Relaxed structures from a DFT study of C2H4 adsorbed on N/Ti-terminated TiN(100)

They can include metastable forms and reference structures, such as a clean host or a free molecule. Learned potentials proposed many of the starting structures, and made any amorphous part.

A slab (C2H4N48Ti48), relaxed in rev-vdW-DF2 with the first 48 atoms held:
102
Lattice="10.7848 0 0 -4.148 9.9552 0 0 0 22.5" pbc="T T F"
N 0.01 0 6
Ti 2.084 0.415 6
N 4.158 0.83 6
Ti 6.232 1.244 6
N 8.306 1.659 6
Ti -0.405 2.074 6
N 1.669 2.489 6
Ti 3.743 2.904 6
N 5.817 3.318 6
Ti 7.891 3.733 6
N -0.82 4.148 6
Ti 1.254 4.563 6
N 3.328 4.978 6
Ti 5.402 5.392 6
N 7.476 5.807 6
Ti -1.234 6.222 6
N 0.84 6.637 6
Ti 2.914 7.052 6
N 4.988 7.466 6
Ti 7.062 7.881 6
N -1.649 8.296 6
Ti 0.425 8.711 6
N 2.499 9.126 6
Ti 4.573 9.54 6
Ti 0.01 0 8.115
N 2.084 0.415 8.115
Ti 4.158 0.83 8.115
N 6.232 1.244 8.115
Ti 8.306 1.659 8.115
N -0.405 2.074 8.115
Ti 1.669 2.489 8.115
N 3.743 2.904 8.115
Ti 5.817 3.318 8.115
N 7.891 3.733 8.115
Ti -0.82 4.148 8.115
N 1.254 4.563 8.115
Ti 3.328 4.978 8.115
N 5.402 5.392 8.115
Ti 7.476 5.807 8.115
N -1.234 6.222 8.115
Ti 0.84 6.637 8.115
N 2.914 7.052 8.115
Ti 4.988 7.466 8.115
N 7.062 7.881 8.115
Ti -1.649 8.296 8.115
N 0.425 8.711 8.115
Ti 2.499 9.126 8.115
N 4.573 9.54 8.115
N 0.01 0 10.241
Ti 2.082 0.408 10.217
N 4.158 0.826 10.241
Ti 6.233 1.249 10.219
N 8.306 1.659 10.241
Ti -0.406 2.069 10.219
N 1.669 2.492 10.241
Ti 3.745 2.91 10.217
N 5.817 3.319 10.241
Ti 7.888 3.731 10.221
N -0.819 4.149 10.244
Ti 1.254 4.588 10.239
N 3.327 4.979 10.242
Ti 5.397 5.388 10.22
N 7.479 5.808 10.244
Ti -1.216 6.231 10.231
N 0.84 6.637 10.247
Ti 2.895 7.043 10.231
N 4.985 7.465 10.244
Ti 7.067 7.885 10.22
N -1.648 8.295 10.242
Ti 0.425 8.685 10.239
N 2.498 9.125 10.243
Ti 4.576 9.543 10.221
Ti 0.009 0 12.236
Ti 4.158 0.831 12.231
Ti 8.306 1.659 12.235
Ti 1.67 2.487 12.231
Ti 5.819 3.318 12.236
Ti -0.823 4.143 12.233
Ti 3.336 4.974 12.234
Ti 7.474 5.806 12.234
Ti 4.99 7.467 12.234
Ti -1.656 8.299 12.234
Ti 2.502 9.131 12.232
Ti 0.84 6.637 12.326
N 2.083 0.416 12.386
N 6.232 1.244 12.388
N -0.405 2.074 12.388
N 3.744 2.902 12.386
N 7.891 3.733 12.389
N 1.26 4.54 12.372
N 5.405 5.393 12.388
N -1.244 6.222 12.386
N 2.924 7.052 12.386
N 7.059 7.881 12.388
N 0.419 8.734 12.372
N 4.573 9.54 12.389
H -0.108 5.408 15.009
H 1.748 5.375 15.013
C 0.831 5.964 14.971
C 0.849 7.31 14.971
H -0.068 7.899 15.012
H 1.788 7.865 15.011

A slab (C2H4N48Ti48), relaxed in rev-vdW-DF2 with the first 48 atoms held:
102
Lattice="10.7848 0 0 -4.148 9.9552 0 0 0 22.5" pbc="T T F"
N 0.01 0 6
Ti 2.084 0.415 6
N 4.158 0.83 6
Ti 6.232 1.244 6
N 8.306 1.659 6
Ti -0.405 2.074 6
N 1.669 2.489 6
Ti 3.743 2.904 6
N 5.817 3.318 6
Ti 7.891 3.733 6
N -0.82 4.148 6
Ti 1.254 4.563 6
N 3.328 4.978 6
Ti 5.402 5.392 6
N 7.476 5.807 6
Ti -1.234 6.222 6
N 0.84 6.637 6
Ti 2.914 7.052 6
N 4.988 7.466 6
Ti 7.062 7.881 6
N -1.649 8.296 6
Ti 0.425 8.711 6
N 2.499 9.126 6
Ti 4.573 9.54 6
Ti 0.01 0 8.115
N 2.084 0.415 8.115
Ti 4.158 0.83 8.115
N 6.232 1.244 8.115
Ti 8.306 1.659 8.115
N -0.405 2.074 8.115
Ti 1.669 2.489 8.115
N 3.743 2.904 8.115
Ti 5.817 3.318 8.115
N 7.891 3.733 8.115
Ti -0.82 4.148 8.115
N 1.254 4.563 8.115
Ti 3.328 4.978 8.115
N 5.402 5.392 8.115
Ti 7.476 5.807 8.115
N -1.234 6.222 8.115
Ti 0.84 6.637 8.115
N 2.914 7.052 8.115
Ti 4.988 7.466 8.115
N 7.062 7.881 8.115
Ti -1.649 8.296 8.115
N 0.425 8.711 8.115
Ti 2.499 9.126 8.115
N 4.573 9.54 8.115
Ti 2.087 0.417 10.221
N 4.158 0.829 10.241
Ti 6.23 1.238 10.217
N 8.306 1.656 10.241
Ti -0.404 2.079 10.219
N 1.669 2.489 10.241
Ti 3.742 2.899 10.219
N 5.817 3.322 10.241
Ti 7.893 3.74 10.217
N -0.82 4.148 10.241
Ti 1.252 4.56 10.221
N 3.329 4.979 10.243
Ti 5.402 5.418 10.239
N 7.475 5.809 10.242
Ti -1.239 6.218 10.22
N 0.842 6.638 10.244
Ti 2.932 7.06 10.231
N 4.988 7.466 10.247
Ti 7.043 7.873 10.231
N -1.652 8.295 10.244
Ti 0.43 8.715 10.22
N 2.5 9.124 10.242
Ti 4.573 9.515 10.239
N -4.139 9.954 10.243
Ti 0.014 0.005 12.232
Ti 4.157 0.83 12.236
Ti 8.306 1.661 12.231
Ti 1.669 2.489 12.235
Ti 5.818 3.317 12.231
Ti -0.818 4.148 12.236
Ti 3.325 4.973 12.232
Ti 7.484 5.804 12.234
Ti 0.837 6.636 12.234
Ti -1.647 8.297 12.234
Ti 2.492 9.129 12.234
Ti 4.987 7.466 12.326
N 2.084 0.415 12.389
N 6.231 1.246 12.386
N -0.405 2.074 12.388
N 3.743 2.904 12.388
N 7.892 3.732 12.386
N 1.254 4.563 12.389
N 5.408 5.369 12.372
N -1.232 6.222 12.388
N 2.904 7.051 12.387
N 7.072 7.881 12.387
N 0.422 8.711 12.388
N 4.567 9.564 12.372
H 4.053 6.227 15.013
H 5.909 6.215 15.015
C 4.985 6.794 14.973
C 4.988 8.139 14.973
H 4.064 8.718 15.015
H 5.92 8.706 15.014

A slab (C2H4N48Ti48), relaxed in rev-vdW-DF2 with the first 48 atoms held:
102
Lattice="10.7848 0 0 -4.148 9.9552 0 0 0 22.5" pbc="T T F"
N 0.01 0 6
Ti 2.084 0.415 6
N 4.158 0.83 6
Ti 6.232 1.244 6
N 8.306 1.659 6
Ti -0.405 2.074 6
N 1.669 2.489 6
Ti 3.743 2.904 6
N 5.817 3.318 6
Ti 7.891 3.733 6
N -0.82 4.148 6
Ti 1.254 4.563 6
N 3.328 4.978 6
Ti 5.402 5.392 6
N 7.476 5.807 6
Ti -1.234 6.222 6
N 0.84 6.637 6
Ti 2.914 7.052 6
N 4.988 7.466 6
Ti 7.062 7.881 6
N -1.649 8.296 6
Ti 0.425 8.711 6
N 2.499 9.126 6
Ti 4.573 9.54 6
Ti 0.01 0 8.115
N 2.084 0.415 8.115
Ti 4.158 0.83 8.115
N 6.232 1.244 8.115
Ti 8.306 1.659 8.115
N -0.405 2.074 8.115
Ti 1.669 2.489 8.115
N 3.743 2.904 8.115
Ti 5.817 3.318 8.115
N 7.891 3.733 8.115
Ti -0.82 4.148 8.115
N 1.254 4.563 8.115
Ti 3.328 4.978 8.115
N 5.402 5.392 8.115
Ti 7.476 5.807 8.115
N -1.234 6.222 8.115
Ti 0.84 6.637 8.115
N 2.914 7.052 8.115
Ti 4.988 7.466 8.115
N 7.062 7.881 8.115
Ti -1.649 8.296 8.115
N 0.425 8.711 8.115
Ti 2.499 9.126 8.115
N 4.573 9.54 8.115
Ti 2.083 0.416 10.223
Ti 6.227 1.271 10.224
N 8.305 1.665 10.244
Ti -0.404 2.073 10.22
N 1.676 2.491 10.243
Ti 3.77 2.91 10.224
Ti 7.859 3.755 10.22
N -0.825 4.147 10.245
Ti 1.255 4.563 10.215
N 3.334 4.979 10.244
Ti 5.434 5.371 10.22
Ti -1.261 6.217 10.224
N 0.833 6.634 10.243
Ti 2.913 7.051 10.22
N 4.989 7.46 10.245
Ti 7.067 7.854 10.224
N -1.649 8.296 10.249
Ti 0.427 8.71 10.223
N 2.499 9.133 10.243
Ti 4.572 9.54 10.215
N -4.138 9.948 10.243
N 4.158 0.83 10.25
N 5.82 3.323 10.264
N 7.474 5.803 10.264
Ti 0.008 0.003 12.233
Ti 4.158 0.829 12.245
Ti 8.31 1.655 12.23
Ti 1.665 2.489 12.233
Ti -0.814 4.144 12.23
Ti 3.323 4.98 12.231
Ti 0.844 6.637 12.232
Ti 4.982 7.47 12.231
Ti -1.649 8.296 12.245
Ti 2.5 9.121 12.233
N 7.932 3.707 12.301
N 5.362 5.419 12.301
N 2.085 0.414 12.386
N 6.235 1.246 12.391
N -0.402 2.072 12.383
N 3.743 2.907 12.392
N 1.254 4.563 12.38
N -1.234 6.219 12.391
N 2.911 7.053 12.384
N 7.059 7.88 12.391
N 0.424 8.711 12.386
N 4.573 9.54 12.38
Ti 5.812 3.312 12.468
Ti 7.481 5.815 12.469
C 6.232 3.932 14.546
C 7.065 5.194 14.546
H 6.739 3.069 15.013
H 5.245 4.054 15.025
H 8.053 5.072 15.024
H 6.559 6.056 15.015
